Relaxed structures from a DFT study of these cases:
- the Σ7 (321)[-111] symmetric tilt grain boundary in bcc Mo; pulled along its normal at 0 K with the lateral lattice held, 30-site bicrystal 2.7 Å across at its narrowest with boundaries 13 Å apart
- a perfect crystal of bcc Mo; pulled normal to (321) at 0 K with the lateral lattice held and no shear, in its smallest cell

They can include metastable forms, forms that only their symmetry keeps from distorting, and reference structures, such as a clean host or a free molecule. Many lattices were held, and may come from another functional. Learned potentials proposed many of the starting structures, and made any amorphous part.

A periodic cell (1 Mo atom), relaxed in r2SCAN with the lattice held, which leaves a tensile stress of 40.0 GPa along z:
1
Lattice="-0.9108 2.4343 0.995 0.9108 0.4869 2.9851 2.7325 0 0" pbc="T T T"
Mo 0 0 0

A periodic cell (1 Mo atom), relaxed in r2SCAN with the lattice held, which leaves a tensile stress of 42.0 GPa along z:
1
Lattice="-0.9108 2.4343 1.0203 0.9108 0.4869 3.061 2.7325 0 0" pbc="T T T"
Mo 0 0 0

A periodic cell (1 Mo atom), relaxed in r2SCAN with the lattice held, which leaves a tensile stress of 43.4 GPa along z:
1
Lattice="-0.9108 2.4343 1.0456 0.9108 0.4869 3.1369 2.7325 0 0" pbc="T T T"
Mo 0 0 0

A periodic cell (1 Mo atom), relaxed in r2SCAN with the lattice held, which leaves a tensile stress of 44.2 GPa along z:
1
Lattice="-0.9108 2.4343 1.0709 0.9108 0.4869 3.2128 2.7325 0 0" pbc="T T T"
Mo 0 0 0

A periodic cell (1 Mo atom), relaxed in r2SCAN with the lattice held, which leaves a tensile stress of 44.6 GPa along z:
1
Lattice="-0.9108 2.4343 1.0962 0.9108 0.4869 3.2887 2.7325 0 0" pbc="T T T"
Mo 0 0 0

A periodic cell (1 Mo atom), relaxed in r2SCAN with the lattice held, which leaves a tensile stress of 44.5 GPa along z:
1
Lattice="-0.9108 2.4343 1.1468 0.9108 0.4869 3.4405 2.7325 0 0" pbc="T T T"
Mo 0 0 0

A periodic cell (1 Mo atom), relaxed in r2SCAN with the lattice held, which leaves a tensile stress of 44.1 GPa along z:
1
Lattice="-0.9108 2.4343 1.1721 0.9108 0.4869 3.5164 2.7325 0 0" pbc="T T T"
Mo 0 0 0

A periodic cell (1 Mo atom), relaxed in r2SCAN with the lattice held, which leaves a tensile stress of 43.3 GPa along z:
1
Lattice="-0.9108 2.4343 1.1974 0.9108 0.4869 3.5923 2.7325 0 0" pbc="T T T"
Mo 0 0 0

A periodic cell (1 Mo atom), relaxed in r2SCAN with the lattice held, which leaves a tensile stress of 44.7 GPa along z:
1
Lattice="-0.9108 2.4343 1.1279 0.9108 0.4869 3.3836 2.7325 0 0" pbc="T T T"
Mo 0 0 0

A periodic cell (1 Mo atom), relaxed in PBEsol with the lattice held, which leaves a tensile stress of 0.0 GPa along z:
1
Lattice="-0.9041 2.4163 0.837 0.9041 0.4833 2.5111 2.7123 0 0" pbc="T T T"
Mo 0 0 0

A periodic cell (1 Mo atom), relaxed in PBEsol with the lattice held, which leaves a tensile stress of 12.0 GPa along z:
1
Lattice="-0.9041 2.4163 0.8621 0.9041 0.4833 2.5864 2.7123 0 0" pbc="T T T"
Mo 0 0 0

A periodic cell (1 Mo atom), relaxed in PBEsol with the lattice held, which leaves a tensile stress of 21.3 GPa along z:
1
Lattice="-0.9041 2.4163 0.8872 0.9041 0.4833 2.6617 2.7123 0 0" pbc="T T T"
Mo 0 0 0

A periodic cell (1 Mo atom), relaxed in PBEsol with the lattice held, which leaves a tensile stress of 28.4 GPa along z:
1
Lattice="-0.9041 2.4163 0.9124 0.9041 0.4833 2.7371 2.7123 0 0" pbc="T T T"
Mo 0 0 0

A periodic cell (1 Mo atom), relaxed in PBEsol with the lattice held, which leaves a tensile stress of 34.0 GPa along z:
1
Lattice="-0.9041 2.4163 0.9375 0.9041 0.4833 2.8124 2.7123 0 0" pbc="T T T"
Mo 0 0 0

A periodic cell (1 Mo atom), relaxed in PBEsol with the lattice held, which leaves a tensile stress of 38.0 GPa along z:
1
Lattice="-0.9041 2.4163 0.9626 0.9041 0.4833 2.8877 2.7123 0 0" pbc="T T T"
Mo 0 0 0

A periodic cell (1 Mo atom), relaxed in PBEsol with the lattice held, which leaves a tensile stress of 40.7 GPa along z:
1
Lattice="-0.9041 2.4163 0.9877 0.9041 0.4833 2.9631 2.7123 0 0" pbc="T T T"
Mo 0 0 0

A periodic cell (1 Mo atom), relaxed in PBEsol with the lattice held, which leaves a tensile stress of 42.8 GPa along z:
1
Lattice="-0.9041 2.4163 1.0128 0.9041 0.4833 3.0384 2.7123 0 0" pbc="T T T"
Mo 0 0 0

A periodic cell (1 Mo atom), relaxed in PBEsol with the lattice held, which leaves a tensile stress of 44.2 GPa along z:
1
Lattice="-0.9041 2.4163 1.0379 0.9041 0.4833 3.1137 2.7123 0 0" pbc="T T T"
Mo 0 0 0

A periodic cell (1 Mo atom), relaxed in PBEsol with the lattice held, which leaves a tensile stress of 45.1 GPa along z:
1
Lattice="-0.9041 2.4163 1.063 0.9041 0.4833 3.1891 2.7123 0 0" pbc="T T T"
Mo 0 0 0

A periodic cell (1 Mo atom), relaxed in PBEsol with the lattice held, which leaves a tensile stress of 45.6 GPa along z:
1
Lattice="-0.9041 2.4163 1.0881 0.9041 0.4833 3.2644 2.7123 0 0" pbc="T T T"
Mo 0 0 0

A periodic cell (1 Mo atom), relaxed in PBEsol with the lattice held, which leaves a tensile stress of 45.5 GPa along z:
1
Lattice="-0.9041 2.4163 1.1384 0.9041 0.4833 3.4151 2.7123 0 0" pbc="T T T"
Mo 0 0 0

A periodic cell (1 Mo atom), relaxed in PBEsol with the lattice held, which leaves a tensile stress of 45.0 GPa along z:
1
Lattice="-0.9041 2.4163 1.1635 0.9041 0.4833 3.4904 2.7123 0 0" pbc="T T T"
Mo 0 0 0

A periodic cell (1 Mo atom), relaxed in PBEsol with the lattice held, which leaves a tensile stress of 44.3 GPa along z:
1
Lattice="-0.9041 2.4163 1.1886 0.9041 0.4833 3.5657 2.7123 0 0" pbc="T T T"
Mo 0 0 0

A periodic cell (1 Mo atom), relaxed in PBEsol with the lattice held, which leaves a tensile stress of 45.7 GPa along z:
1
Lattice="-0.9041 2.4163 1.1195 0.9041 0.4833 3.3586 2.7123 0 0" pbc="T T T"
Mo 0 0 0

A periodic cell (1 Mo atom), relaxed in RPBE with the lattice held, which leaves a tensile stress of 0.1 GPa along z:
1
Lattice="-0.9172 2.4513 0.8492 0.9172 0.4903 2.5475 2.7516 0 0" pbc="T T T"
Mo 0 0 0
